Relaxed structures from a DFT study of an adlayer of Cp on Si-terminated hexagonal MoSi2(10-11)

They can include metastable forms and reference structures, such as a clean host or a free molecule. Learned potentials proposed many of the starting structures, and made any amorphous part.

A slab (C35H35Mo30Si70), relaxed in rev-vdW-DF2 with the first 45 atoms held:
170
Lattice="13.8718 0 0 -5.2924 12.8226 0 0 0 25" pbc="T T F"
Si 7.802 1.327 6.018
Si 2.546 1.763 6
Si 3.97 3.891 6.018
Si -1.287 4.328 6
Si 0.137 6.456 6.018
Si 8.752 6.892 6
Si -3.696 9.02 6.018
Si 4.919 9.457 6
Si 6.343 11.585 6.018
Si 1.086 12.021 6
Si 11.927 1.24 6.596
Si 8.094 3.804 6.596
Si 4.261 6.369 6.596
Si 0.429 8.933 6.596
Si -3.404 11.498 6.596
Si 5.538 2.025 7.139
Mo 0.258 2.458 7.148
Si 1.705 4.59 7.139
Mo 10.297 5.023 7.148
Si -2.128 7.154 7.139
Mo 6.464 7.587 7.148
Si 7.911 9.719 7.139
Mo 2.631 10.152 7.148
Si 4.079 12.283 7.139
Mo -1.202 12.716 7.148
Mo 9.633 1.958 7.717
Mo 5.8 4.523 7.717
Mo 1.968 7.087 7.717
Mo -1.865 9.652 7.717
Mo 8.174 12.216 7.717
Mo 7.054 0.176 8.287
Si 1.803 0.589 8.296
Mo 3.221 2.74 8.287
Si 11.842 3.153 8.296
Mo -0.612 5.305 8.287
Si 8.009 5.718 8.296
Mo 9.427 7.869 8.287
Si 4.176 8.282 8.296
Mo 5.594 10.434 8.287
Si 0.343 10.847 8.296
Si 11.172 0.112 8.839
Si 7.34 2.676 8.839
Si 3.507 5.241 8.839
Si -0.326 7.805 8.839
Si -4.159 10.37 8.839
Si 13.309 1.31 9.343
Si 4.69 0.891 9.419
Si 0.868 3.433 9.406
Si 9.492 3.877 9.369
Si 10.926 5.989 9.408
Si 5.642 6.449 9.363
Si 7.043 8.585 9.381
Si 1.811 9.023 9.362
Si 3.236 11.138 9.401
Si -2.025 11.591 9.36
Si -2.669 8.462 10.04
Si 8.807 0.782 10.062
Si 4.992 3.333 10.05
Si 7.321 11.024 10.061
Si 1.143 5.913 10.166
Si 2.447 1.591 10.505
Mo 11.042 1.951 10.531
Si -1.365 4.142 10.528
Si 8.674 6.684 10.461
Si 0.962 11.842 10.488
Mo -4.321 12.172 10.524
Mo 7.231 4.507 10.58
Mo 3.344 7.164 10.619
Si 4.786 9.242 10.64
Mo -0.433 9.634 10.633
Mo 2.732 4.077 11.128
Mo 8.891 9.142 11.065
Mo 6.52 1.473 11.174
Mo -1.163 6.606 11.172
Mo 5.037 11.724 11.158
Mo 0.062 2.143 11.546
Mo 6.373 7.308 11.546
Mo 2.431 10.019 11.534
Mo 10.144 4.79 11.571
Mo -1.399 12.498 11.565
Si 12.604 0.043 11.822
Si 8.794 2.671 11.821
Si 1.081 7.863 11.831
Si -2.752 10.387 11.785
Si 5.027 5.134 11.887
Si 10.32 7.277 12.235
Si 6.638 9.777 12.232
Si 2.711 12.411 12.246
Si 0.46 4.452 12.294
Si 4.121 2.148 12.509
Si 1.794 0.633 12.639
Si 11.808 3.149 12.701
Si 10.151 0.886 12.758
Si 6.37 3.373 12.816
Si 8.06 5.813 12.774
Si -1.494 8.552 12.782
Si 8.668 11.025 12.792
Si 0.299 11.078 12.833
Si 2.851 5.72 12.969
Si 4.58 7.246 13.181
C -0.937 6.353 13.6
C 1.005 7.667 13.781
C 0.206 5.372 13.92
H -1.909 6.02 13.982
C -0.477 7.717 14.144
C 1.445 6.25 14.159
H 1.652 8.421 14.252
H 4.703 10.257 14.333
C 3.877 2.253 14.517
H 7.958 2.721 14.534
C 10.889 1 14.641
H 9.22 4.795 14.598
C 8.126 4.935 14.623
H -3.471 11.14 14.604
H 11.365 0.004 14.693
H 12.893 2.075 14.682
C 7.347 3.633 14.65
C 9.31 10.985 14.656
H 4.845 1.778 14.765
H 4.332 4.464 14.836
H 0.004 4.707 14.779
H 9.245 8.715 14.833
C 0.342 10.841 14.803
C 11.821 2.148 14.864
H 0.99 9.959 14.917
C 4.729 8.06 14.97
C 4.311 9.491 15.001
H 2.706 0.395 15.095
C 2.77 1.478 15.137
C 3.687 3.618 15.066
H 5.825 7.934 15.057
H 1.91 12.465 15.097
H 1.801 6.224 15.2
H -0.661 7.896 15.219
C 8.86 9.672 15.186
H 0.055 0.231 15.317
H -1.658 9.891 15.374
C 8.526 11.978 15.431
C 0.948 12.06 15.403
C -0.95 10.703 15.526
C 9.779 1.254 15.563
H 8.906 0.612 15.662
C 7.635 5.702 15.749
C 11.247 2.981 15.832
C 6.538 3.708 15.844
C 2.022 2.304 15.934
C 2.587 3.632 15.881
H 7.979 6.706 16.004
C 3.408 9.657 16.011
C 3.976 7.436 16.085
C 7.872 9.887 16.103
C 9.993 2.445 16.23
H 5.903 2.91 16.221
H 11.691 3.902 16.212
H 2.921 10.59 16.291
C 7.663 11.313 16.255
H 2.191 4.497 16.413
C 6.686 4.965 16.448
H 4.056 6.387 16.364
C -1.069 11.715 16.431
C 0.107 12.56 16.352
H 1.162 2.011 16.536
H 7.313 9.123 16.644
C 3.196 8.385 16.677
H 9.309 2.906 16.941
H 6.928 11.77 16.919
H 5.575 0.617 16.971
H -1.907 11.87 17.11
H 6.153 5.299 17.338
H 2.519 8.228 17.518

A slab (C35H35Mo30Si70), relaxed in rev-vdW-DF2 with the first 45 atoms held:
170
Lattice="13.8718 0 0 -5.2924 12.8226 0 0 0 25" pbc="T T F"
Si 7.802 1.327 6.018
Si 2.546 1.763 6
Si 3.97 3.891 6.018
Si -1.287 4.328 6
Si 0.137 6.456 6.018
Si 8.752 6.892 6
Si -3.696 9.02 6.018
Si 4.919 9.457 6
Si 6.343 11.585 6.018
Si 1.086 12.021 6
Si 11.927 1.24 6.596
Si 8.094 3.804 6.596
Si 4.261 6.369 6.596
Si 0.429 8.933 6.596
Si -3.404 11.498 6.596
Si 5.538 2.025 7.139
Mo 0.258 2.458 7.148
Si 1.705 4.59 7.139
Mo 10.297 5.023 7.148
Si -2.128 7.154 7.139
Mo 6.464 7.587 7.148
Si 7.911 9.719 7.139
Mo 2.631 10.152 7.148
Si 4.079 12.283 7.139
Mo -1.202 12.716 7.148
Mo 9.633 1.958 7.717
Mo 5.8 4.523 7.717
Mo 1.968 7.087 7.717
Mo -1.865 9.652 7.717
Mo 8.174 12.216 7.717
Mo 7.054 0.176 8.287
Si 1.803 0.589 8.296
Mo 3.221 2.74 8.287
Si 11.842 3.153 8.296
Mo -0.612 5.305 8.287
Si 8.009 5.718 8.296
Mo 9.427 7.869 8.287
Si 4.176 8.282 8.296
Mo 5.594 10.434 8.287
Si 0.343 10.847 8.296
Si 11.172 0.112 8.839
Si 7.34 2.676 8.839
Si 3.507 5.241 8.839
Si -0.326 7.805 8.839
Si -4.159 10.37 8.839
Si 13.309 1.327 9.316
Si 9.482 3.889 9.338
Si 4.691 0.881 9.403
Si 0.866 3.432 9.396
Si 10.934 5.995 9.418
Si 5.656 6.448 9.358
Si 7.05 8.574 9.411
Si 1.798 9.012 9.365
Si 3.221 11.134 9.384
Si -2.013 11.578 9.357
Si 8.815 0.783 10.028
Si 4.995 3.322 10.029
Si 7.344 11.02 10.028
Si 1.165 5.9 10.185
Si -2.706 8.467 10.184
Si 2.473 1.588 10.513
Mo 11.045 1.943 10.521
Si -1.37 4.163 10.518
Si 8.673 6.702 10.509
Si 0.96 11.838 10.474
Mo 7.219 4.505 10.561
Mo 3.398 7.141 10.553
Si 4.766 9.241 10.576
Mo -4.28 12.2 10.593
Mo -0.461 9.644 10.724
Mo 6.539 1.486 11.142
Mo 2.716 4.028 11.104
Mo 5.012 11.726 11.099
Mo 8.837 9.168 11.158
Mo -1.158 6.637 11.255
Mo 0.055 2.163 11.5
Mo 10.117 4.724 11.539
Mo 2.444 10.011 11.51
Mo -1.359 12.508 11.524
Mo 6.323 7.294 11.575
Si 12.53 0.121 11.728
Si 8.818 2.605 11.812
Si 1.265 7.739 11.85
Si -2.854 10.485 11.828
Si 4.963 5.092 11.866
Si 2.725 12.43 12.197
Si 0.484 4.468 12.262
Si 10.408 7.073 12.303
Si 6.405 9.765 12.259
Si 4.255 2.131 12.378
Si 1.797 0.823 12.739
Si 11.834 3.179 12.695
Si 8.021 5.715 12.705
Si 8.386 11.13 12.709
Si 10.171 0.836 12.776
Si 6.45 3.374 12.829
Si 0.405 11.074 12.851
Si -1.091 8.557 12.952
Si 4.387 7.069 13.106
Si 3.013 4.964 13.463
C 8.959 8.992 13.568
C -0.796 6.4 13.723
C 1.327 7.414 13.77
C -3.04 10.39 13.784
C 0.246 5.281 13.939
C 10.124 8.058 13.903
H 8 8.615 13.932
C -2.539 8.996 14.105
C 9.356 10.382 14.121
C 3.75 2.195 14.25
H -1.756 6.193 14.213
C -0.077 7.677 14.213
H 2.034 8.151 14.169
C 1.585 5.988 14.25
H 3.411 9.902 14.265
H -2.466 11.195 14.254
H 9.349 4.448 14.411
C 2.544 1.237 14.525
H 7.841 2.361 14.542
C 11.04 0.931 14.619
H 12.949 2.157 14.645
H 6.322 12.814 14.57
C 7.37 3.355 14.654
H -0.04 4.56 14.721
C 4.247 9.368 14.719
H 4.621 1.77 14.781
C 3.349 3.581 14.82
H 9.944 7.442 14.805
H 2.702 11.849 14.811
H 2.887 0.277 14.942
C 11.881 2.145 14.857
C 8.354 4.463 14.852
C 4.306 7.914 14.926
H 0.963 9.822 14.925
C 0.651 10.877 14.867
H -2.156 8.906 15.137
C 5.435 9.917 15.139
H 5.693 10.973 15.108
H 9.127 10.588 15.184
C 1.697 11.864 15.223
H 1.762 6.031 15.347
H -0.195 7.899 15.29
H 3.437 7.429 15.389
C 1.682 2.01 15.458
H 4.143 4.003 15.461
C 9.969 1.033 15.616
C 2.121 3.271 15.628
C 5.603 7.681 15.589
H 9.172 0.306 15.739
C 6.26 8.873 15.707
C 6.482 3.47 15.821
C -0.479 11.237 15.754
C 11.283 2.88 15.883
H 5.954 6.703 15.899
H -1.396 10.665 15.854
H 0.81 1.581 15.956
H 5.672 2.783 16.044
C 8.01 5.156 16.001
H 7.248 9.024 16.139
C 1.196 12.75 16.132
C 10.104 2.213 16.317
H 11.664 3.817 16.29
H 1.644 4.001 16.285
H 8.551 6.009 16.412
C -0.156 12.357 16.466
H 7.018 0.777 16.564
C 6.856 4.548 16.587
H 9.418 2.579 17.08
H 4.494 0.042 17.187
H 6.366 4.875 17.504

A slab (C40H40Mo30Si70), relaxed in rev-vdW-DF2 with the first 45 atoms held:
180
Lattice="13.8718 0 0 -5.2924 12.8226 0 0 0 25" pbc="T T F"
Si 7.802 1.327 6.018
Si 2.546 1.763 6
Si 3.97 3.891 6.018
Si -1.287 4.328 6
Si 0.137 6.456 6.018
Si 8.752 6.892 6
Si -3.696 9.02 6.018
Si 4.919 9.457 6
Si 6.343 11.585 6.018
Si 1.086 12.021 6
Si 11.927 1.24 6.596
Si 8.094 3.804 6.596
Si 4.261 6.369 6.596
Si 0.429 8.933 6.596
Si -3.404 11.498 6.596
Si 5.538 2.025 7.139
Mo 0.258 2.458 7.148
Si 1.705 4.59 7.139
Mo 10.297 5.023 7.148
Si -2.128 7.154 7.139
Mo 6.464 7.587 7.148
Si 7.911 9.719 7.139
Mo 2.631 10.152 7.148
Si 4.079 12.283 7.139
Mo -1.202 12.716 7.148
Mo 9.633 1.958 7.717
Mo 5.8 4.523 7.717
Mo 1.968 7.087 7.717
Mo -1.865 9.652 7.717
Mo 8.174 12.216 7.717
Mo 7.054 0.176 8.287
Si 1.803 0.589 8.296
Mo 3.221 2.74 8.287
Si 11.842 3.153 8.296
Mo -0.612 5.305 8.287
Si 8.009 5.718 8.296
Mo 9.427 7.869 8.287
Si 4.176 8.282 8.296
Mo 5.594 10.434 8.287
Si 0.343 10.847 8.296
Si 11.172 0.112 8.839
Si 7.34 2.676 8.839
Si 3.507 5.241 8.839
Si -0.326 7.805 8.839
Si -4.159 10.37 8.839
Si 13.303 1.311 9.334
Si 5.628 6.458 9.345
Si 1.809 9.012 9.342
Si 4.715 0.866 9.425
Si 0.851 3.443 9.392
Si 9.486 3.89 9.351
Si 10.926 5.984 9.394
Si 7.039 8.584 9.377
Si 3.229 11.128 9.402
Si -2.019 11.592 9.356
Si 5 3.318 10.028
Si -2.667 8.457 10.017
Si 7.339 11.013 10.029
Si 8.805 0.794 10.139
Si 1.116 5.892 10.173
Si 8.659 6.687 10.449
Si 2.492 1.573 10.487
Mo -4.308 12.161 10.535
Mo 11.014 2.025 10.598
Mo 7.249 4.509 10.607
Mo 3.327 7.131 10.597
Si 4.772 9.243 10.606
Mo -0.423 9.611 10.618
Si 0.978 11.838 10.577
Si -1.374 4.101 10.689
Mo 2.721 4.062 11.099
Mo 8.884 9.14 11.053
Mo 5.089 11.765 11.084
Mo 6.502 1.482 11.197
Mo -1.193 6.598 11.165
Mo 0.146 2.091 11.517
Mo 10.114 4.88 11.515
Mo 6.351 7.32 11.525
Mo 2.419 9.929 11.51
Mo -1.378 12.459 11.572
Si -2.751 10.361 11.74
Si 8.777 2.74 11.819
Si 4.984 5.165 11.825
Si 1.056 7.819 11.844
Si 7.397 12.759 11.903
Si 10.326 7.339 12.183
Si 6.572 9.773 12.242
Si 0.52 4.362 12.321
Si 2.836 12.217 12.251
Si 4.077 2.254 12.531
Si 1.888 0.623 12.639
Si 6.287 3.445 12.761
Si 8.099 5.96 12.809
Si -1.499 8.586 12.793
Si 10.536 0.63 12.873
Si 2.816 5.764 12.905
Si 0.259 10.871 12.856
Si 8.599 10.905 12.859
Si 4.593 7.248 13.183
Si 12.39 1.945 13.284
C -0.968 6.25 13.55
C 6.828 1.209 13.582
H 3.174 9.928 13.723
C 8.733 2.566 13.783
C 0.921 7.636 13.797
C 7.975 0.255 13.917
H 5.864 0.838 13.933
C 0.205 5.316 13.906
H -1.93 5.876 13.924
C 9.202 1.147 14.139
C 7.251 2.579 14.128
C 1.423 6.235 14.15
C -0.57 7.615 14.12
H -3.291 10.92 14.075
H 9.328 3.356 14.266
H 1.463 8.443 14.303
C 4.022 9.554 14.315
C -4.299 10.768 14.526
H 5.341 11.314 14.456
C 3.95 2.389 14.581
H 9.642 8.503 14.627
H 7.73 7.263 14.68
C 5.121 10.281 14.72
H 0.01 4.683 14.786
C 7.989 6.184 14.764
H 2.503 12.424 14.783
H 4.993 2.18 14.874
H 4.019 4.644 14.894
C 4.116 8.205 14.888
C 0.232 10.968 14.885
H 0.362 12.069 14.893
C 3.527 3.703 15.128
H 5.879 5.377 15.051
H 3.157 0.345 15.199
H 9.588 1.083 15.165
C 12.542 2.303 15.21
H 7.059 2.767 15.199
H 1.781 6.173 15.193
H -0.785 7.786 15.188
C 9.504 9.433 15.171
H -2.021 10.981 15.246
C 3.05 1.425 15.268
H -0.256 2.569 15.251
H 3.212 7.709 15.254
H 11.619 4.383 15.477
C 6.884 5.47 15.454
H 10.127 6.472 15.518
H -4.473 12.796 15.524
C 5.892 9.479 15.635
H 2.332 10.427 15.629
C -1.05 10.619 15.555
C -4.514 11.718 15.64
C 9.144 6.034 15.686
H 12.654 0.097 15.814
C 11.644 3.34 15.79
C 5.299 8.251 15.761
C 1.258 10.333 15.759
C 12.208 1.072 15.981
C 2.496 3.523 16.003
C 2.208 2.107 16.101
H 6.806 9.806 16.125
H 5.643 7.422 16.374
C 9.28 9.596 16.503
H 1.983 4.302 16.567
C 7.333 5 16.65
C -0.797 9.867 16.66
H 1.467 1.669 16.771
C 10.887 2.767 16.767
C 8.729 5.373 16.802
C 0.637 9.691 16.788
C 9.186 11.016 16.796
C 11.237 1.367 16.887
H 9.183 8.791 17.233
H -1.549 9.479 17.347
H 10.121 3.264 17.356
H 6.746 4.444 17.381
H 10.779 0.662 17.581
H 1.136 9.154 17.595
H 9.332 5.181 17.688
H 9.017 11.444 17.784

A slab (C40H40Mo30Si70), relaxed in rev-vdW-DF2 with the first 45 atoms held:
180
Lattice="13.8718 0 0 -5.2924 12.8226 0 0 0 25" pbc="T T F"
Si 7.802 1.327 6.018
Si 2.546 1.763 6
Si 3.97 3.891 6.018
Si -1.287 4.328 6
Si 0.137 6.456 6.018
Si 8.752 6.892 6
Si -3.696 9.02 6.018
Si 4.919 9.457 6
Si 6.343 11.585 6.018
Si 1.086 12.021 6
Si 11.927 1.24 6.596
Si 8.094 3.804 6.596
Si 4.261 6.369 6.596
Si 0.429 8.933 6.596
Si -3.404 11.498 6.596
Si 5.538 2.025 7.139
Mo 0.258 2.458 7.148
Si 1.705 4.59 7.139
Mo 10.297 5.023 7.148
Si -2.128 7.154 7.139
Mo 6.464 7.587 7.148
Si 7.911 9.719 7.139
Mo 2.631 10.152 7.148
Si 4.079 12.283 7.139
Mo -1.202 12.716 7.148
Mo 9.633 1.958 7.717
Mo 5.8 4.523 7.717
Mo 1.968 7.087 7.717
Mo -1.865 9.652 7.717
Mo 8.174 12.216 7.717
Mo 7.054 0.176 8.287
Si 1.803 0.589 8.296
Mo 3.221 2.74 8.287
Si 11.842 3.153 8.296
Mo -0.612 5.305 8.287
Si 8.009 5.718 8.296
Mo 9.427 7.869 8.287
Si 4.176 8.282 8.296
Mo 5.594 10.434 8.287
Si 0.343 10.847 8.296
Si 11.172 0.112 8.839
Si 7.34 2.676 8.839
Si 3.507 5.241 8.839
Si -0.326 7.805 8.839
Si -4.159 10.37 8.839
Si 13.303 1.311 9.335
Si 9.486 3.883 9.349
Si 5.627 6.458 9.345
Si 1.803 9.015 9.327
Si 4.715 0.87 9.423
Si 0.854 3.442 9.393
Si 10.922 5.981 9.39
Si 7.039 8.585 9.378
Si 3.233 11.122 9.406
Si -2.019 11.594 9.353
Si 5.001 3.328 10.036
Si -2.671 8.457 10.014
Si 7.337 11.009 10.036
Si 8.8 0.777 10.166
Si 1.118 5.888 10.172
Si 8.66 6.683 10.444
Si 2.491 1.583 10.486
Mo -4.308 12.164 10.531
Mo 11.014 2.013 10.601
Mo 7.257 4.505 10.606
Mo 3.32 7.149 10.596
Si 4.779 9.238 10.614
Mo -0.43 9.613 10.61
Si 0.985 11.842 10.575
Si -1.371 4.095 10.692
Mo 2.729 4.076 11.109
Mo 8.885 9.14 11.057
Mo 5.084 11.74 11.12
Mo 6.496 1.485 11.2
Mo -1.203 6.591 11.156
Mo 0.145 2.095 11.519
Mo 10.116 4.872 11.508
Mo 6.361 7.319 11.518
Mo 2.402 9.905 11.491
Mo -1.378 12.465 11.565
Si -2.75 10.369 11.738
Si 8.777 2.733 11.819
Si 4.996 5.189 11.838
Si 1.027 7.809 11.822
Si 7.398 12.763 11.9
Si 10.322 7.329 12.174
Si 0.534 4.361 12.331
Si 6.591 9.765 12.252
Si 2.835 12.164 12.292
Si 4.082 2.257 12.528
Si 1.89 0.627 12.632
Si 6.289 3.454 12.758
Si 8.113 5.972 12.822
Si -1.518 8.583 12.779
Si 0.254 10.874 12.832
Si 10.541 0.608 12.903
Si 2.836 5.777 12.935
Si 8.625 10.932 12.852
Si 4.553 7.345 13.144
Si 12.388 1.943 13.29
C -0.974 6.236 13.541
C 6.827 1.218 13.576
C 8.733 2.569 13.78
C 0.893 7.647 13.769
C 7.967 0.264 13.925
H 5.862 0.847 13.925
C 0.214 5.323 13.911
H -1.93 5.848 13.914
C 9.198 1.15 14.143
C 7.251 2.587 14.126
C 1.42 6.263 14.149
C -0.595 7.609 14.102
H 4.462 10.538 14.066
H -3.247 10.994 14.096
H 9.331 3.36 14.26
H 1.41 8.479 14.259
C -4.265 10.842 14.524
C 3.972 2.408 14.575
H 9.64 8.581 14.626
H 7.719 7.226 14.723
C 4.798 9.727 14.709
H 0.025 4.695 14.795
C 8.1 6.182 14.78
C 4.16 8.4 14.776
C 0.264 10.966 14.844
H 2.484 12.461 14.809
H 5.005 2.154 14.865
H 4.144 4.659 14.873
H 3.069 8.379 14.871
H 0.345 12.071 14.86
C 3.611 3.741 15.117
H 3.1 0.403 15.208
H 9.578 1.091 15.172
C 12.534 2.317 15.217
H 7.061 2.771 15.197
H 1.774 6.234 15.194
H -0.802 7.778 15.172
C 9.506 9.51 15.169
C 3.038 1.486 15.272
H -0.265 2.587 15.259
H 6.124 5.174 15.299
H 10.269 6.691 15.315
H 2.436 10.475 15.371
H -1.959 10.879 15.385
H 0.834 0.052 15.512
H 11.599 4.393 15.466
C 7.147 5.384 15.596
C 9.349 6.18 15.592
C 5.866 9.751 15.571
C 1.383 10.36 15.617
C -0.948 10.562 15.611
C -4.506 11.797 15.629
H 6.555 10.583 15.715
H 12.654 0.117 15.833
C 11.628 3.353 15.784
C 4.912 7.687 15.84
C 12.2 1.089 15.992
C 2.577 3.609 16
C 2.227 2.208 16.104
H 4.672 6.688 16.197
C 5.935 8.486 16.267
C 9.248 9.678 16.495
H 2.102 4.412 16.563
C 0.876 9.69 16.689
C -0.57 9.818 16.686
H 1.472 1.804 16.779
C 10.864 2.782 16.757
C 7.75 5.017 16.759
C 9.11 5.534 16.764
C 9.159 11.099 16.782
C 11.219 1.383 16.887
H 6.685 8.217 17.009
H 9.134 8.877 17.225
H 10.089 3.276 17.336
H 1.459 9.153 17.438
H -1.243 9.401 17.435
H 10.757 0.68 17.581
H 7.293 4.441 17.564
H 9.818 5.432 17.585
H 8.966 11.531 17.764

A slab (C40H40Mo30Si70), relaxed in rev-vdW-DF2 with the first 45 atoms held:
180
Lattice="13.8718 0 0 -5.2924 12.8226 0 0 0 25" pbc="T T F"
Si 7.802 1.327 6.018
Si 2.546 1.763 6
Si 3.97 3.891 6.018
Si -1.287 4.328 6
Si 0.137 6.456 6.018
Si 8.752 6.892 6
Si -3.696 9.02 6.018
Si 4.919 9.457 6
Si 6.343 11.585 6.018
Si 1.086 12.021 6
Si 11.927 1.24 6.596
Si 8.094 3.804 6.596
Si 4.261 6.369 6.596
Si 0.429 8.933 6.596
Si -3.404 11.498 6.596
Si 5.538 2.025 7.139
Mo 0.258 2.458 7.148
Si 1.705 4.59 7.139
Mo 10.297 5.023 7.148
Si -2.128 7.154 7.139
Mo 6.464 7.587 7.148
Si 7.911 9.719 7.139
Mo 2.631 10.152 7.148
Si 4.079 12.283 7.139
Mo -1.202 12.716 7.148
Mo 9.633 1.958 7.717
Mo 5.8 4.523 7.717
Mo 1.968 7.087 7.717
Mo -1.865 9.652 7.717
Mo 8.174 12.216 7.717
Mo 7.054 0.176 8.287
Si 1.803 0.589 8.296
Mo 3.221 2.74 8.287
Si 11.842 3.153 8.296
Mo -0.612 5.305 8.287
Si 8.009 5.718 8.296
Mo 9.427 7.869 8.287
Si 4.176 8.282 8.296
Mo 5.594 10.434 8.287
Si 0.343 10.847 8.296
Si 11.172 0.112 8.839
Si 7.34 2.676 8.839
Si 3.507 5.241 8.839
Si -0.326 7.805 8.839
Si -4.159 10.37 8.839
Si 1.822 9.044 9.341
Si -2.021 11.571 9.308
Si 4.674 0.869 9.418
Si -0.544 1.324 9.357
Si 0.887 3.4 9.428
Si 9.466 3.874 9.358
Si 10.896 5.97 9.399
Si 5.666 6.45 9.384
Si 7.045 8.565 9.422
Si 3.226 11.133 9.403
Si 8.837 0.81 10.002
Si 1.162 5.851 10.031
Si 7.378 11.039 9.998
Si 4.929 3.286 10.192
Si -2.729 8.416 10.168
Mo 11.054 1.952 10.536
Si -1.365 4.15 10.504
Mo 7.177 4.569 10.56
Si 8.673 6.701 10.582
Mo 3.398 7.062 10.616
Si 4.822 9.277 10.608
Mo -0.512 9.653 10.551
Si 0.998 11.807 10.582
Mo -4.251 12.187 10.57
Si 2.532 1.643 10.666
Mo 5.062 11.782 11.05
Mo 6.589 1.465 11.06
Mo -1.097 6.63 11.125
Mo 2.643 4.099 11.179
Mo 8.819 9.181 11.163
Mo 10.12 4.707 11.547
Si 1.083 7.826 11.528
Mo -1.413 12.452 11.527
Mo 0.077 2.194 11.564
Mo 6.326 7.399 11.591
Mo 2.437 9.906 11.602
Si -2.838 10.367 11.721
Si 12.584 0.108 11.774
Si 4.965 5.23 11.786
Si 8.921 2.525 11.938
Si 10.577 6.971 12.337
Si 2.861 12.483 12.257
Si 0.317 4.664 12.4
Si 6.46 10.08 12.376
Si 6.723 3.245 12.663
Si 11.881 3.199 12.698
Si 8.605 11.182 12.692
Si 1.817 0.631 12.79
Si 10.32 0.761 12.798
Si 3.873 8.223 12.831
Si 0.007 10.725 12.784
Si 4.954 1.232 12.897
Si 8.08 5.684 12.852
Si 2.534 6.053 12.943
Si -0.874 8.183 13.126
C 3.227 3.483 13.43
C 9.122 8.917 13.516
C 4.988 4.965 13.738
C -2.86 10.287 13.686
H 2.284 3.058 13.777
C 10.297 8.005 13.871
C 5.601 8.18 13.949
H 8.198 8.515 13.927
C 4.399 2.639 14.012
C 3.521 4.854 14.038
C 1.665 10.724 13.958
C 5.581 3.619 14.147
H 6.363 7.4 14.079
C -2.364 8.922 14.099
C 9.535 10.297 14.056
H -2.284 11.111 14.109
C 2.387 12.059 14.088
H 5.504 5.806 14.191
C 0.473 5.115 14.316
C 1.244 6.457 14.337
C 6.081 9.598 14.251
H 2.216 9.844 14.294
C 0.188 7.523 14.612
H 3.342 11.9 14.617
C 10.632 0.874 14.71
H 0.259 2.531 14.747
H 1.083 4.305 14.735
C 4.278 7.98 14.713
C 0.289 10.908 14.66
H -4.869 12.775 14.663
C 6.737 0.127 14.819
C 1.339 0.558 14.775
H 7.889 4.219 14.783
H 10.104 7.384 14.754
H 7.052 9.61 14.776
H 10.419 4.961 14.92
C 8.173 5.284 14.868
H 9.735 0.296 15.012
H 4.092 2.259 15.004
H 6.988 1.145 15.125
H 3.318 4.901 15.135
C -0.73 5.4 15.134
H 9.358 10.48 15.133
H 6.931 12.11 15.127
C 1.004 1.92 15.249
H 9.694 2.899 15.167
H 6.028 3.624 15.152
H 1.924 6.463 15.21
H 4.079 7.025 15.207
H 0.603 8.352 15.205
H -2.077 8.955 15.166
C 5.04 10.147 15.165
C 0.305 12.289 15.161
H -0.073 10.132 15.342
C 11.813 0.262 15.378
C 10.498 2.2 15.377
C 9.546 5.356 15.434
C -0.863 6.719 15.36
H -1.385 4.618 15.52
C 4.102 9.224 15.476
H 5.121 11.119 15.644
H -0.513 12.717 15.74
C 2.264 0.045 15.816
C 7.344 5.989 15.888
H 6.26 6.074 15.882
H -2.628 11.858 15.856
H -1.655 7.165 15.959
H 3.302 9.365 16.206
C 12.243 1.094 16.367
C 1.7 2.196 16.388
C 11.431 2.292 16.369
C 9.511 6.008 16.631
C 2.479 1.025 16.743
C 8.148 6.413 16.905
H 13.069 0.899 17.049
H 1.659 3.124 16.961
H 11.531 3.119 17.072
H 10.367 6.209 17.277
H 3.115 0.941 17.625
H 7.815 6.943 17.797
